Relaxed point defects in GeGa2Te2 (P3m1)

Each is one defect in a periodic cell, named by the atoms that it adds and removes. Nearby atoms may have rearranged, and its site needn't be the most stable one. Unless it was free, the lattice is the bulk crystal's, which may come from another functional.

One interstitial Ga atom (Ga29Ge14Te28, charge +2, atomic moments summing to 0.7 μB), relaxed in r2SCAN+rVV10:
71
Lattice="8.1187 7.031 0 10.1484 -3.5155 0 4.0594 0 -20.1637" pbc="T T T"
Ge 8.12 2.317 -20.067
Ge 10.151 -1.198 -19.897
Ge 14.205 -1.199 -19.897
Ge 12.174 2.32 -19.894
Ge 16.236 2.324 -19.889
Ge 20.29 2.325 -19.896
Ge 14.206 5.834 -19.89
Ga 8.123 2.31 -17.685
Ga 14.155 -1.263 -17.466
Ga 10.221 -1.21 -17.465
Ga 12.253 2.268 -17.464
Ga 16.252 2.41 -17.459
Ga 20.267 2.394 -17.461
Ga 14.129 5.8 -17.462
Te 8.111 -0.017 -16.318
Te 16.264 -0.042 -16.327
Te 10.129 3.462 -16.326
Te 4.04 -0.048 -16.141
Te 12.202 -0.046 -16.148
Te 14.202 3.484 -16.143
Te 18.261 3.505 -16.133
Ga 8.116 2.321 -14.544
Te 10.132 -1.158 -12.453
Te 6.078 -1.145 -12.468
Te 14.191 -1.138 -12.458
Te 12.153 2.359 -12.47
Te 16.235 2.364 -12.469
Te 10.153 5.877 -12.457
Te 8.103 2.372 -11.798
Ga 4.061 0.026 -11.174
Ga 12.151 0.011 -11.172
Ga 14.194 3.515 -11.198
Ga 18.266 3.504 -11.174
Ga 8.099 -0.219 -11.047
Ga 16.022 0.131 -11.044
Ga 10.338 3.642 -11.041
Ga 14.197 3.522 -8.758
Ga 4.039 0.028 -8.743
Ga 12.161 0.004 -8.738
Ga 18.258 3.523 -8.743
Ga 8.094 -0.048 -8.642
Ga 6.016 3.572 -8.638
Ga 10.2 3.555 -8.636
Te 6.027 -1.167 -7.461
Te 10.158 -1.164 -7.451
Te 8.104 2.375 -7.515
Te 14.166 -1.156 -7.437
Te 12.212 2.34 -7.449
Te 16.226 2.417 -7.445
Te 10.137 5.919 -7.449
Te 4.059 -0.001 -4.166
Te 8.145 -0.001 -4.196
Te 12.178 0.002 -4.154
Te 6.091 3.518 -4.171
Te 14.195 3.539 -4.177
Te 18.248 3.493 -4.182
Te 10.143 3.514 -4.147
Ga 8.117 -2.347 -2.957
Ga 2.005 1.144 -2.967
Ga 6.114 1.149 -2.972
Ga 14.212 1.188 -2.961
Ga 10.151 1.158 -2.921
Ga 8.109 4.671 -2.924
Ga 12.17 4.685 -2.926
Ge 6.122 1.15 -0.553
Ge 8.124 -2.344 -0.524
Ge 2.009 1.151 -0.546
Ge 10.154 1.169 -0.491
Ge 14.209 1.199 -0.542
Ge 8.118 4.688 -0.495
Ge 12.182 4.688 -0.5

One interstitial Ga atom (Ga29Ge14Te28, charge -2, atomic moments summing to 0.6 μB), relaxed in r2SCAN+rVV10:
71
Lattice="8.1187 7.031 0 10.1484 -3.5155 0 4.0594 0 -20.1637" pbc="T T T"
Ge 10.126 -1.153 -19.645
Ge 8.109 2.316 -19.628
Ge 16.235 2.344 -19.616
Ge 20.286 2.348 -19.65
Ge 14.199 5.886 -19.648
Ge 14.137 -1.141 -19.532
Ge 12.209 2.386 -19.54
Ga 10.153 -1.164 -17.229
Ga 8.112 2.335 -17.216
Ga 16.237 2.315 -17.199
Ga 20.306 2.348 -17.235
Ga 14.206 5.859 -17.232
Ga 14.143 -1.159 -17.132
Ga 12.232 2.388 -17.136
Te 8.111 -0.022 -15.97
Te 10.141 3.526 -15.96
Te 18.283 3.503 -15.978
Te 4.051 -0.03 -15.942
Te 12.132 0.026 -15.896
Te 16.228 -0.036 -15.93
Te 14.267 3.539 -15.898
Te 10.204 -1.14 -12.691
Te 16.211 2.333 -12.67
Te 8.112 2.409 -12.654
Te 12.166 2.354 -12.653
Te 6.1 -1.16 -12.573
Te 14.216 -1.152 -12.589
Te 10.142 5.877 -12.6
Ga 8.197 0.043 -11.445
Ga 10.156 3.506 -11.359
Ga 14.202 3.477 -11.377
Ga 18.209 3.547 -11.424
Ga 4.053 0.011 -11.333
Ga 12.183 0.016 -11.332
Ga 16.249 0.017 -11.327
Ga 8.266 0.049 -9.048
Ga 14.248 3.461 -8.961
Ga 18.22 3.547 -9.017
Ga 4.073 0.012 -8.916
Ga 12.232 0.034 -8.894
Ga 6.123 3.51 -8.897
Ga 10.161 3.498 -8.936
Te 6.249 -1.149 -7.867
Te 10.07 5.887 -7.761
Te 10.184 -1.156 -7.681
Te 14.245 -1.155 -7.613
Te 8.153 2.335 -7.65
Te 12.203 2.4 -7.617
Te 16.262 2.358 -7.643
Te 4.191 -0.904 -5.367
Te 8.09 -0.024 -3.942
Te 12.131 0.011 -3.883
Te 14.181 3.44 -3.88
Te 6.091 3.493 -3.912
Te 10.085 3.476 -3.889
Te 18.237 3.535 -3.947
Ga 3.993 0.237 -3.141
Ga 12.136 4.763 -2.769
Ga 8.087 -2.366 -2.694
Ga 10.078 1.14 -2.653
Ga 14.211 1.109 -2.651
Ga 8.088 4.701 -2.693
Ga 6.113 1.146 -2.621
Ga 1.91 1.191 -2.602
Ge 8.101 -2.308 -0.257
Ge 8.123 4.721 -0.258
Ge 12.169 4.706 -0.293
Ge 1.936 1.248 -0.185
Ge 6.166 1.24 -0.202
Ge 10.134 1.196 -0.221
Ge 14.204 1.161 -0.229

One interstitial Ge atom (Ga28Ge15Te28, charge -2), loosely relaxed in r2SCAN+rVV10:
71
Lattice="8.1187 7.031 0 10.1484 -3.5155 0 4.0594 0 -20.1637" pbc="T T T"
Ge 10.158 -1.251 -19.716
Ge 14.193 -1.256 -19.683
Ge 8.119 2.256 -19.722
Ge 12.155 2.269 -19.654
Ge 20.289 2.255 -19.714
Ge 14.222 5.788 -19.669
Ge 16.238 2.203 -19.645
Ga 10.17 -1.219 -17.303
Ga 14.205 -1.237 -17.27
Ga 8.125 2.281 -17.305
Ga 12.159 2.283 -17.252
Ga 20.29 2.285 -17.3
Ga 14.232 5.805 -17.265
Ga 16.249 2.231 -17.246
Te 4.056 -0.082 -16.032
Te 8.149 -0.06 -16.031
Te 12.18 -0.077 -16.004
Te 16.248 -0.113 -16
Te 14.217 3.436 -16.042
Te 10.122 3.462 -16.024
Te 18.268 3.46 -16.045
Te 12.179 2.518 -12.751
Te 10.068 5.944 -12.755
Te 6.132 -1.081 -12.748
Te 10.103 -1.055 -12.721
Te 8.16 2.421 -12.738
Te 16.252 2.507 -12.726
Te 14.204 -1.034 -12.624
Ga 4.039 -0.004 -11.505
Ga 12.09 0.176 -11.46
Ga 16.336 0.155 -11.459
Ga 8.095 0.105 -11.403
Ga 10.143 3.618 -11.43
Ga 14.21 3.617 -11.432
Ga 18.272 3.646 -11.411
Ga 4.058 0.208 -9.114
Ga 12.173 0.173 -9.059
Ga 6.118 3.673 -9.055
Ga 8.112 0.127 -8.968
Ga 10.161 3.676 -8.996
Ga 14.223 3.691 -8.998
Ga 18.287 3.655 -8.975
Ge 14.215 -0.955 -8.531
Te 10.194 6.037 -7.753
Te 6.043 -0.993 -7.743
Te 10.182 -0.999 -7.744
Te 8.121 2.506 -7.75
Te 12.194 2.504 -7.747
Te 16.243 2.497 -7.743
Te 4.061 2.028 -6.086
Te 8.118 -0.078 -4.019
Te 12.118 -0.065 -4.028
Te 14.183 3.425 -4.004
Te 18.269 3.413 -3.999
Te 6.141 3.459 -4.031
Te 10.135 3.422 -3.942
Te 4.039 -0.231 -3.824
Ga 8.117 -2.437 -2.783
Ga 14.201 1.047 -2.801
Ga 2 1.091 -2.752
Ga 6.093 1.092 -2.779
Ga 10.147 1.06 -2.688
Ga 8.094 4.573 -2.677
Ga 12.163 4.479 -2.62
Ge 8.127 -2.414 -0.353
Ge 6.101 1.117 -0.355
Ge 14.21 1.094 -0.363
Ge 2.021 1.116 -0.331
Ge 10.118 1.118 -0.276
Ge 8.147 4.635 -0.273
Ge 12.186 4.562 -0.229

One interstitial Ge atom (Ga28Ge15Te28, charge -4), loosely relaxed in r2SCAN+rVV10:
71
Lattice="8.1187 7.031 0 10.1484 -3.5155 0 4.0594 0 -20.1637" pbc="T T T"
Ge 8.127 2.302 -19.692
Ge 16.189 2.313 -19.667
Ge 14.155 5.825 -19.668
Ge 14.171 -1.253 -19.563
Ge 10.133 -1.136 -19.606
Ge 12.119 2.326 -19.575
Ge 20.213 2.34 -19.574
Ga 8.104 2.33 -17.267
Ga 14.172 -1.254 -17.158
Ga 10.158 -1.178 -17.189
Ga 12.129 2.306 -17.168
Ga 16.209 2.318 -17.245
Ga 20.212 2.324 -17.164
Ga 14.152 5.812 -17.247
Te 8.077 -0.022 -16.004
Te 16.212 -0.033 -15.972
Te 4.016 -0.089 -15.911
Te 12.188 -0.054 -15.878
Te 10.09 3.488 -15.908
Te 14.196 3.476 -15.95
Te 18.201 3.475 -15.906
Te 5.997 -1.182 -12.719
Te 10.044 -1.233 -12.726
Te 14.108 -1.25 -12.713
Te 16.179 2.285 -12.742
Te 10.06 5.825 -12.65
Te 8.015 2.294 -12.634
Te 12.08 2.288 -12.611
Ga 14.188 3.494 -11.492
Ga 3.988 -0.056 -11.38
Ga 8.042 -0.088 -11.412
Ga 12.081 -0.124 -11.439
Ga 16.095 -0.039 -11.434
Ga 10.042 3.479 -11.371
Ga 18.164 3.47 -11.387
Ga 14.257 3.482 -9.089
Ga 12.119 -0.153 -9.026
Ga 8.016 -0.084 -8.99
Ga 5.968 3.454 -9.021
Ga 3.976 -0.066 -8.949
Ga 10.05 3.465 -8.945
Ga 18.269 3.514 -8.948
Te 12.232 2.259 -7.928
Te 7.957 2.27 -7.754
Te 6.01 -1.257 -7.705
Te 10.063 -1.161 -7.659
Te 14.129 -1.231 -7.673
Te 16.198 2.299 -7.738
Te 10.091 5.813 -7.632
Te 10.266 3.101 -5.495
Te 6.091 3.771 -4.179
Te 8.268 -0.033 -4.077
Te 12.247 0.033 -3.944
Te 14.116 3.592 -3.919
Te 18.252 3.653 -3.947
Te 4.121 0.058 -3.849
Ge 9.99 3.493 -3.03
Ga 8.049 -2.271 -2.708
Ga 2.095 1.189 -2.722
Ga 14.255 1.21 -2.738
Ga 8.025 4.833 -2.684
Ga 12.051 4.779 -2.67
Ga 10.205 1.099 -2.608
Ga 7.25 1.933 -2.525
Ge 6.099 1.183 -0.409
Ge 8.074 -2.339 -0.256
Ge 2.002 1.17 -0.279
Ge 14.183 1.167 -0.289
Ge 10.082 1.092 -0.176
Ge 8.006 4.704 -0.235
Ge 12.192 4.709 -0.236

One interstitial Ge atom (Ga28Ge15Te28, charge +1, atomic moments summing to 0.5 μB), relaxed in r2SCAN+rVV10:
71
Lattice="8.1187 7.031 0 10.1484 -3.5155 0 4.0594 0 -20.1637" pbc="T T T"
Ge 14.207 -1.182 -19.76
Ge 20.298 2.319 -19.763
Ge 14.21 5.841 -19.771
Ge 10.147 -1.216 -19.727
Ge 8.092 2.343 -19.703
Ge 12.196 2.339 -19.727
Ge 16.234 2.324 -19.74
Ga 10.156 -1.216 -17.304
Ga 14.208 -1.181 -17.326
Ga 8.105 2.338 -17.278
Ga 12.21 2.339 -17.298
Ga 16.24 2.321 -17.304
Ga 20.304 2.312 -17.329
Ga 14.217 5.842 -17.335
Te 4.064 -0.026 -16.087
Te 8.124 -0.04 -16.069
Te 12.178 -0.027 -16.067
Te 10.162 3.484 -16.058
Te 18.284 3.468 -16.055
Te 16.219 -0.028 -16.031
Te 14.225 3.509 -16.043
Te 6.077 -1.176 -12.596
Te 10.139 -1.174 -12.622
Te 14.201 -1.165 -12.592
Te 12.183 2.344 -12.632
Te 8.129 2.356 -12.599
Te 16.243 2.368 -12.618
Te 10.137 5.894 -12.626
Ga 4.049 -0.01 -11.353
Ga 8.121 -0.011 -11.361
Ga 12.159 -0.007 -11.358
Ga 16.241 0.015 -11.366
Ga 10.169 3.534 -11.379
Ga 14.202 3.493 -11.347
Ga 18.26 3.516 -11.328
Ga 4.033 -0.007 -8.932
Ga 8.155 -0.031 -8.939
Ga 12.107 0.037 -8.921
Ga 14.227 3.42 -8.914
Ga 6.109 3.549 -8.944
Ga 18.269 3.518 -8.896
Ga 10.231 3.586 -8.948
Te 6.088 -1.172 -7.677
Te 14.217 -1.143 -7.684
Te 8.161 2.361 -7.702
Te 10.143 -1.171 -7.597
Te 16.253 2.34 -7.598
Te 12.172 2.354 -7.612
Te 10.152 5.896 -7.608
Ge 6.166 1.212 -5.866
Te 12.147 0.023 -4.129
Te 10.171 3.543 -4.149
Te 14.224 3.515 -4.127
Te 18.278 3.512 -4.117
Te 4.074 0.037 -4.034
Te 8.071 0.014 -3.981
Te 6.075 3.493 -4.006
Ga 8.124 -2.429 -2.803
Ga 1.982 1.224 -2.815
Ga 10.191 1.245 -2.827
Ga 14.133 1.191 -2.815
Ga 12.211 4.636 -2.828
Ga 8.191 4.7 -2.833
Ga 6.051 1.164 -2.632
Ge 8.128 -2.344 -0.374
Ge 2.036 1.183 -0.381
Ge 10.154 1.181 -0.394
Ge 14.207 1.175 -0.38
Ge 8.125 4.688 -0.399
Ge 12.185 4.685 -0.392
Ge 6.086 1.178 -0.237

One interstitial Ge atom (Ga28Ge15Te28, charge -1, atomic moments summing to 0.6 μB), relaxed in r2SCAN+rVV10:
71
Lattice="8.1187 7.031 0 10.1484 -3.5155 0 4.0594 0 -20.1637" pbc="T T T"
Ge 10.168 -1.255 -19.72
Ge 14.209 -1.269 -19.702
Ge 16.256 2.222 -19.668
Ge 8.132 2.254 -19.723
Ge 12.158 2.271 -19.66
Ge 20.311 2.259 -19.701
Ge 14.219 5.765 -19.69
Ga 10.179 -1.226 -17.302
Ga 14.214 -1.247 -17.279
Ga 16.26 2.244 -17.258
Ga 8.132 2.275 -17.302
Ga 20.32 2.287 -17.284
Ga 14.222 5.796 -17.275
Ga 12.165 2.284 -17.25
Te 8.143 -0.074 -16.053
Te 18.284 3.454 -16.051
Te 4.073 -0.077 -16.016
Te 12.194 -0.08 -16.017
Te 16.249 -0.107 -16.021
Te 14.224 3.436 -16.045
Te 10.131 3.455 -16.026
Te 6.115 -1.074 -12.726
Te 10.099 -1.071 -12.736
Te 8.156 2.422 -12.711
Te 12.185 2.536 -12.743
Te 16.247 2.505 -12.687
Te 10.085 5.96 -12.724
Te 14.218 -1.038 -12.606
Ga 4.042 0.019 -11.478
Ga 12.084 0.177 -11.511
Ga 8.103 0.093 -11.412
Ga 16.335 0.154 -11.432
Ga 10.145 3.618 -11.42
Ga 14.208 3.627 -11.409
Ga 18.275 3.648 -11.396
Ga 4.056 0.14 -9.064
Ga 12.149 0.153 -9.106
Ga 8.127 0.116 -8.983
Ga 10.173 3.622 -8.986
Ga 14.229 3.646 -8.977
Ga 6.156 3.674 -9.016
Ga 18.297 3.655 -8.963
Ge 14.233 -0.974 -8.554
Te 6.07 -1.02 -7.743
Te 10.181 -0.998 -7.744
Te 8.127 2.476 -7.725
Te 12.212 2.46 -7.738
Te 16.264 2.487 -7.718
Te 10.185 5.978 -7.747
Te 13.748 -1.431 -6.126
Te 6.116 3.455 -4.053
Te 8.128 -0.067 -4.033
Te 14.206 3.432 -4.028
Te 18.275 3.443 -4.038
Te 10.133 3.451 -3.987
Te 4.069 -0.189 -3.89
Te 12.099 -0.009 -3.858
Ga 8.127 -2.427 -2.787
Ga 6.106 1.1 -2.783
Ga 14.247 1.095 -2.764
Ga 2.009 1.06 -2.741
Ga 10.05 1.148 -2.664
Ga 12.186 4.502 -2.669
Ga 8.09 4.603 -2.741
Ge 8.135 -2.416 -0.356
Ge 6.109 1.111 -0.356
Ge 2.043 1.097 -0.322
Ge 10.133 1.118 -0.256
Ge 14.237 1.102 -0.339
Ge 8.138 4.625 -0.32
Ge 12.198 4.582 -0.266

One interstitial Te atom (Ga28Ge14Te29, charge +2), loosely relaxed in r2SCAN+rVV10:
71
Lattice="8.1187 7.031 0 10.1484 -3.5155 0 4.0594 0 -20.1637" pbc="T T T"
Ge 14.238 -1.192 -19.65
Ge 12.185 2.319 -19.652
Ge 16.252 2.331 -19.656
Ge 10.153 -1.192 -19.623
Ge 8.109 2.312 -19.603
Ge 20.316 2.312 -19.65
Ge 14.221 5.847 -19.647
Ga 10.162 -1.186 -17.202
Ga 14.235 -1.189 -17.223
Ga 8.116 2.328 -17.18
Ga 12.195 2.328 -17.235
Ga 16.268 2.319 -17.227
Ga 20.315 2.316 -17.214
Ga 14.234 5.859 -17.224
Te 4.072 -0.028 -16
Te 8.131 -0.03 -15.961
Te 12.203 -0.02 -16.003
Te 16.24 -0.013 -15.959
Te 10.169 3.484 -15.982
Te 14.228 3.494 -16.026
Te 18.288 3.478 -16.001
Te 6.014 -1.175 -12.752
Te 10.197 -1.169 -12.757
Te 14.167 -1.168 -12.739
Te 12.226 2.347 -12.729
Te 16.256 2.465 -12.742
Te 10.158 5.946 -12.709
Te 8.131 2.386 -12.613
Ga 8.104 -0.094 -11.588
Ga 16.148 0.098 -11.578
Ga 10.246 3.588 -11.517
Ga 4.072 0.035 -11.408
Ga 12.168 0.014 -11.439
Ga 14.211 3.529 -11.419
Ga 18.281 3.548 -11.41
Ga 8.124 -0.257 -9.187
Ga 15.982 0.206 -9.177
Ga 10.435 3.701 -9.108
Ga 12.172 0.025 -9.007
Ga 4.104 0.058 -8.973
Ga 14.242 3.526 -8.977
Ga 18.3 3.554 -8.976
Te 8.122 2.409 -8.579
Te 6.125 -1.147 -7.714
Te 10.144 -1.107 -7.703
Te 14.218 -1.085 -7.71
Te 12.2 2.37 -7.696
Te 16.281 2.378 -7.688
Te 10.187 5.914 -7.693
Te 7.567 1.854 -5.983
Te 4.065 0.007 -3.984
Te 12.158 -0.008 -3.983
Te 18.275 3.492 -3.961
Te 10.195 3.531 -3.938
Te 14.193 3.491 -3.925
Te 6.087 3.541 -3.827
Te 8.125 -0.089 -3.709
Ga 2.034 1.163 -2.714
Ga 10.197 1.197 -2.664
Ga 14.113 1.157 -2.657
Ga 8.186 4.683 -2.673
Ga 12.184 4.705 -2.668
Ga 8.121 -2.533 -2.62
Ga 6.016 1.137 -2.616
Ge 2.051 1.17 -0.282
Ge 8.138 -2.34 -0.198
Ge 6.084 1.176 -0.205
Ge 10.171 1.175 -0.244
Ge 14.232 1.153 -0.216
Ge 8.146 4.683 -0.245
Ge 12.198 4.7 -0.244

One interstitial Te atom (Ga28Ge14Te29, charge +4), relaxed in r2SCAN+rVV10:
71
Lattice="8.1187 7.031 0 10.1484 -3.5155 0 4.0594 0 -20.1637" pbc="T T T"
Ge 8.163 2.352 -20.081
Ge 10.166 -1.165 -19.958
Ge 14.226 -1.169 -19.955
Ge 16.263 2.326 -19.957
Ge 14.222 5.857 -19.967
Ge 12.21 2.346 -19.944
Ge 20.327 2.347 -19.943
Ga 8.252 2.397 -17.683
Ga 10.324 -1.224 -17.51
Ga 14.135 -1.239 -17.516
Ga 12.228 2.341 -17.513
Ga 20.313 2.341 -17.507
Ga 16.27 2.519 -17.51
Ga 14.103 5.812 -17.529
Te 8.129 -0.026 -16.498
Te 16.266 0.005 -16.481
Te 10.192 3.5 -16.291
Te 4.05 -0.012 -16.206
Te 12.225 0.014 -16.19
Te 14.214 3.521 -16.197
Te 18.312 3.511 -16.19
Te 7.414 1.918 -14.317
Te 6.05 -1.203 -12.395
Te 10.104 -1.187 -12.405
Te 14.148 -1.154 -12.384
Te 12.144 2.322 -12.419
Te 16.22 2.339 -12.407
Te 10.13 5.869 -12.423
Te 8.058 2.334 -11.649
Ga 4.036 -0.002 -11.124
Ga 12.108 -0.017 -11.113
Ga 14.172 3.474 -11.129
Ga 18.251 3.485 -11.121
Ga 8.072 -0.311 -10.975
Ga 15.943 0.138 -10.962
Ga 10.343 3.636 -11.039
Ga 4.031 0.015 -8.689
Ga 12.138 -0.015 -8.68
Ga 14.18 3.501 -8.688
Ga 18.247 3.507 -8.687
Ga 8.082 -0.084 -8.567
Ga 10.178 3.529 -8.618
Ga 6.006 3.561 -8.556
Te 8.097 2.347 -7.47
Te 6.009 -1.182 -7.397
Te 10.147 -1.185 -7.385
Te 14.153 -1.168 -7.382
Te 12.182 2.321 -7.404
Te 16.219 2.408 -7.382
Te 10.127 5.889 -7.416
Te 4.087 0.022 -4.174
Te 8.171 0.021 -4.226
Te 12.21 0.023 -4.182
Te 6.127 3.535 -4.201
Te 10.185 3.534 -4.19
Te 18.293 3.526 -4.195
Te 14.238 3.553 -4.205
Ga 8.152 -2.319 -2.994
Ga 2.048 1.18 -2.985
Ga 6.146 1.173 -3.009
Ga 10.179 1.183 -2.978
Ga 14.249 1.205 -3.008
Ga 8.153 4.693 -2.986
Ga 12.207 4.696 -2.972
Ge 8.144 -2.332 -0.55
Ge 6.151 1.187 -0.579
Ge 14.248 1.217 -0.574
Ge 8.139 4.705 -0.55
Ge 2.051 1.189 -0.545
Ge 10.175 1.189 -0.539
Ge 12.202 4.704 -0.525

One interstitial Te atom (Ga28Ge14Te29, charge -2), relaxed in r2SCAN+rVV10:
71
Lattice="8.1187 7.031 0 10.1484 -3.5155 0 4.0594 0 -20.1637" pbc="T T T"
Ge 10.176 -1.18 -19.761
Ge 14.215 -1.182 -19.796
Ge 12.205 2.335 -19.783
Ge 16.253 2.334 -19.763
Ge 20.32 2.332 -19.77
Ge 14.225 5.851 -19.764
Ge 8.136 2.332 -19.75
Ga 14.227 -1.161 -17.372
Ga 12.203 2.34 -17.357
Ga 10.187 -1.193 -17.327
Ga 8.14 2.347 -17.316
Ga 16.252 2.338 -17.334
Ga 20.328 2.346 -17.341
Ga 14.226 5.856 -17.33
Te 4.076 0.01 -16.087
Te 8.149 -0.024 -16.078
Te 12.213 -0.008 -16.08
Te 16.23 -0.018 -16.08
Te 10.192 3.507 -16.084
Te 14.222 3.497 -16.073
Te 18.29 3.475 -16.07
Te 8.053 2.884 -13.018
Te 10.306 -1.252 -12.806
Te 14.043 5.862 -12.813
Te 12.023 2.374 -12.473
Te 10.236 5.95 -12.522
Te 14.227 -1.019 -12.436
Te 16.127 2.55 -12.448
Ga 8.117 -0.988 -11.371
Ga 12.055 0.009 -11.279
Ga 4.154 0.095 -11.289
Ga 16.355 0.116 -11.297
Ga 9.938 3.568 -11.301
Ga 18.314 3.571 -11.297
Ga 14.03 3.668 -11.281
Te 8.036 1.21 -10.076
Ga 8.112 -1.072 -8.9
Ga 12.05 0.005 -8.86
Ga 4.164 0.099 -8.856
Ga 6.203 3.63 -8.834
Ga 9.934 3.571 -8.834
Ga 18.312 3.568 -8.837
Ga 14.035 3.661 -8.843
Te 14.221 -1.016 -7.696
Te 12.022 2.373 -7.667
Te 16.134 2.533 -7.67
Te 10.238 5.946 -7.62
Te 10.265 -1.233 -7.364
Te 5.96 -1.149 -7.359
Te 8.046 2.817 -7.135
Te 4.072 0.024 -4.085
Te 8.134 0.016 -4.094
Te 12.215 0.022 -4.1
Te 6.084 3.541 -4.098
Te 10.186 3.547 -4.093
Te 14.21 3.512 -4.092
Te 18.286 3.521 -4.11
Ga 8.128 -2.351 -2.858
Ga 10.176 1.179 -2.857
Ga 8.133 4.689 -2.854
Ga 2.037 1.182 -2.843
Ga 6.103 1.185 -2.838
Ga 14.229 1.173 -2.808
Ga 12.201 4.693 -2.821
Ge 8.139 -2.339 -0.429
Ge 2.054 1.187 -0.409
Ge 6.114 1.187 -0.407
Ge 10.179 1.186 -0.429
Ge 14.23 1.182 -0.386
Ge 8.146 4.7 -0.421
Ge 12.209 4.706 -0.394

One interstitial Te atom (Ga28Ge14Te29, charge -1, atomic moments summing to 0.6 μB), loosely relaxed in r2SCAN+rVV10:
71
Lattice="8.1187 7.031 0 10.1484 -3.5155 0 4.0594 0 -20.1637" pbc="T T T"
Ge 10.17 -1.179 -19.772
Ge 14.219 -1.179 -19.786
Ge 8.133 2.331 -19.762
Ge 12.196 2.336 -19.779
Ge 16.25 2.335 -19.771
Ge 20.314 2.332 -19.776
Ge 14.222 5.851 -19.771
Ga 14.23 -1.163 -17.361
Ga 12.202 2.341 -17.355
Ga 10.181 -1.185 -17.344
Ga 8.138 2.346 -17.333
Ga 16.253 2.342 -17.347
Ga 20.325 2.344 -17.35
Ga 14.224 5.855 -17.342
Te 4.076 0.004 -16.093
Te 8.143 -0.021 -16.092
Te 12.205 -0.01 -16.09
Te 16.243 -0.008 -16.084
Te 10.18 3.506 -16.092
Te 14.223 3.498 -16.085
Te 18.288 3.487 -16.09
Te 8.058 2.741 -12.902
Te 5.936 -1.162 -12.769
Te 10.288 -1.223 -12.757
Te 10.227 5.949 -12.562
Te 14.223 -1.014 -12.459
Te 12.035 2.383 -12.498
Te 16.157 2.557 -12.483
Ga 8.111 -1.029 -11.337
Ga 12.078 0.036 -11.276
Ga 4.13 0.111 -11.294
Ga 16.313 0.16 -11.289
Ga 9.992 3.608 -11.29
Ga 14.038 3.632 -11.283
Ga 18.334 3.558 -11.294
Te 8.014 1.283 -10.108
Ga 8.119 -1.148 -8.929
Ga 12.073 0.027 -8.865
Ga 4.138 0.116 -8.869
Ga 9.971 3.595 -8.823
Ga 14.029 3.631 -8.844
Ga 18.341 3.557 -8.837
Ga 6.178 3.651 -8.827
Te 14.216 -1.016 -7.68
Te 16.156 2.544 -7.66
Te 12.035 2.377 -7.641
Te 10.242 5.953 -7.591
Te 10.253 -1.202 -7.407
Te 5.976 -1.128 -7.42
Te 8.055 2.73 -7.203
Te 4.071 0.023 -4.079
Te 8.133 0.015 -4.081
Te 12.204 0.02 -4.088
Te 6.086 3.539 -4.091
Te 10.176 3.542 -4.085
Te 14.213 3.519 -4.081
Te 18.28 3.519 -4.089
Ga 8.128 -2.346 -2.839
Ga 2.035 1.18 -2.835
Ga 6.101 1.184 -2.833
Ga 10.169 1.18 -2.841
Ga 14.224 1.174 -2.811
Ga 8.129 4.684 -2.839
Ga 12.196 4.694 -2.82
Ge 8.14 -2.336 -0.412
Ge 2.05 1.186 -0.405
Ge 6.112 1.188 -0.405
Ge 10.172 1.187 -0.414
Ge 14.226 1.181 -0.389
Ge 8.141 4.7 -0.41
Ge 12.204 4.704 -0.395

Ga in place of one Te atom (Ga29Ge14Te27, charge +1), relaxed in r2SCAN+rVV10:
70
Lattice="8.1187 7.031 0 10.1484 -3.5155 0 4.0594 0 -20.1637" pbc="T T T"
Ge 10.171 -1.191 -19.789
Ge 8.12 2.313 -19.806
Ge 12.179 2.335 -19.801
Ge 16.239 2.342 -19.816
Ge 20.312 2.337 -19.816
Ge 14.216 -1.178 -19.745
Ge 14.245 5.824 -19.721
Ga 10.163 -1.163 -17.356
Ga 8.09 2.297 -17.365
Ga 16.216 2.332 -17.37
Ga 12.161 2.365 -17.36
Ga 14.144 -1.162 -17.271
Ga 20.278 2.381 -17.328
Ga 14.209 5.815 -17.253
Ga 4.086 0.002 -16.719
Te 10.117 3.527 -16.165
Te 8.141 -0.028 -16.095
Te 12.148 0.033 -16.084
Te 16.238 -0.017 -16.14
Te 14.207 3.451 -16.083
Te 18.234 3.514 -16.131
Te 6.07 -1.159 -12.552
Te 10.146 -1.169 -12.552
Te 14.202 -1.186 -12.563
Te 8.12 2.354 -12.552
Te 12.171 2.353 -12.552
Te 10.162 5.875 -12.569
Te 16.24 2.355 -12.54
Ga 4.05 -0.008 -11.265
Ga 8.113 -0.007 -11.295
Ga 12.176 -0.01 -11.295
Ga 16.227 -0.012 -11.296
Ga 10.145 3.517 -11.29
Ga 14.198 3.508 -11.285
Ga 18.278 3.505 -11.285
Ga 8.117 -0.002 -8.861
Ga 12.179 -0.008 -8.861
Ga 6.084 3.507 -8.863
Ga 10.143 3.514 -8.855
Ga 14.207 3.517 -8.851
Ga 18.273 3.514 -8.851
Ga 4.061 0.007 -8.835
Te 6.094 -1.156 -7.584
Te 10.148 -1.156 -7.589
Te 14.207 -1.145 -7.576
Te 16.24 2.35 -7.595
Te 8.112 2.355 -7.59
Te 12.175 2.352 -7.593
Te 10.15 5.868 -7.583
Te 4.056 0.024 -4.096
Te 8.12 0.013 -4.098
Te 12.179 0.007 -4.061
Te 6.095 3.528 -4.072
Te 10.153 3.529 -4.075
Te 14.219 3.523 -4.104
Te 18.274 3.525 -4.106
Ga 8.131 -2.347 -2.854
Ga 12.196 4.699 -2.855
Ga 2.023 1.158 -2.82
Ga 6.088 1.165 -2.843
Ga 10.142 1.172 -2.846
Ga 14.214 1.186 -2.848
Ga 8.12 4.702 -2.837
Ge 8.146 -2.33 -0.419
Ge 2.024 1.159 -0.384
Ge 6.103 1.174 -0.409
Ge 10.154 1.174 -0.398
Ge 14.22 1.168 -0.384
Ge 8.152 4.705 -0.392
Ge 12.208 4.705 -0.424
